Relaxed crystal structures

HAsO3 (P-1), relaxed in r2SCAN+D4:
{"group": "P-1", "cell": {"a": 4.876, "b": 4.854, "c": 5.523, "alpha": 114.18, "beta": 98.23, "gamma": 120}, "sites": [["As", "2i", 0.3206, 0.6355, -0.0068], ["O", "2i", 0.492, 0.1632, 0.2252], ["O", "2i", 0.1088, 0.5329, 0.2237], ["O", "2i", 0.7375, 0.7991, 0.2249], ["H", "2i", 0.6602, 0.3035, 0.4357]]}

CuAsO3 (R-3), relaxed in r2SCAN+D4:
{"group": "R-3", "cell": {"a": 4.941, "c": 14.685}, "sites": [["Cu", "6c", 0, 0, 0.3787], ["As", "6c", 0, 0, 0.1637], ["O", "18f", 0.329, 0.0432, 0.2375]]}

HAsO3 (P1), relaxed in r2SCAN+D4:
{"group": "P1", "cell": {"a": 4.894, "b": 4.836, "c": 5.597, "alpha": 114.55, "beta": 99, "gamma": 119.69}, "sites": [["As", "1a", 0.332, 0.653, 0.985], ["As", "1a", 0.661, 0.349, 0.9989], ["O", "1a", 0.4933, 0.1765, 0.2366], ["O", "1a", 0.1156, 0.5344, 0.2239], ["O", "1a", 0.7387, 0.8001, 0.2251], ["O", "1a", 0.4909, 0.8446, 0.7792], ["O", "1a", 0.888, 0.4702, 0.7912], ["O", "1a", 0.251, 0.2027, 0.7711], ["H", "1a", 0.6577, 0.3213, 0.4486], ["H", "1a", 0.2441, 0.6396, 0.4367]]}

HAs3O8 (P1), relaxed in r2SCAN+D4:
{"group": "P1", "cell": {"a": 4.809, "b": 4.78, "c": 7.42, "alpha": 87.16, "beta": 91.89, "gamma": 120.24}, "sites": [["As", "1a", 0, 0, 0], ["As", "1a", 0.3372, 0.6524, 0.2207], ["As", "1a", 0.663, 0.3488, 0.7759], ["O", "1a", 0.2957, 0.973, 0.1533], ["O", "1a", 0.0159, 0.3029, 0.1478], ["O", "1a", 0.6848, 0.6898, 0.1442], ["O", "1a", 0.7011, 0.0266, 0.8542], ["O", "1a", 0.9842, 0.6926, 0.8606], ["O", "1a", 0.318, 0.3115, 0.863], ["O", "1a", 0.3521, 0.6424, 0.4448], ["O", "1a", 0.6465, 0.3704, 0.5567], ["H", "1a", 0.4792, 0.5244, 0.4937]]}

HAsO3 (C2/c), relaxed in r2SCAN+D4:
{"group": "C2/c", "cell": {"a": 4.866, "b": 8.434, "c": 9.184, "beta": 97.26}, "sites": [["As", "4e", 0, 0.4491, 0.25], ["As", "4e", 0, 0.1323, 0.25], ["O", "8f", 0.2094, 0.6087, 0.3672], ["O", "8f", 0.217, -0.0126, 0.3568], ["O", "8f", 0.654, 0.7932, 0.3618], ["H", "8f", 0.2552, 0.5787, 0.4735]]}

HAsO3 (C2/c), relaxed in rev-vdW-DF2:
{"group": "C2/c", "cell": {"a": 4.89, "b": 8.61, "c": 9.246, "beta": 92.64}, "sites": [["As", "4e", 0, 0.7727, 0.25], ["As", "4e", 0, 0.4486, 0.25], ["O", "8f", 0.196, 0.9315, 0.3703], ["O", "8f", 0.2054, 0.3103, 0.3558], ["O", "8f", 0.639, 0.1132, 0.3602], ["H", "8f", 0.2434, 0.9093, 0.4776]]}
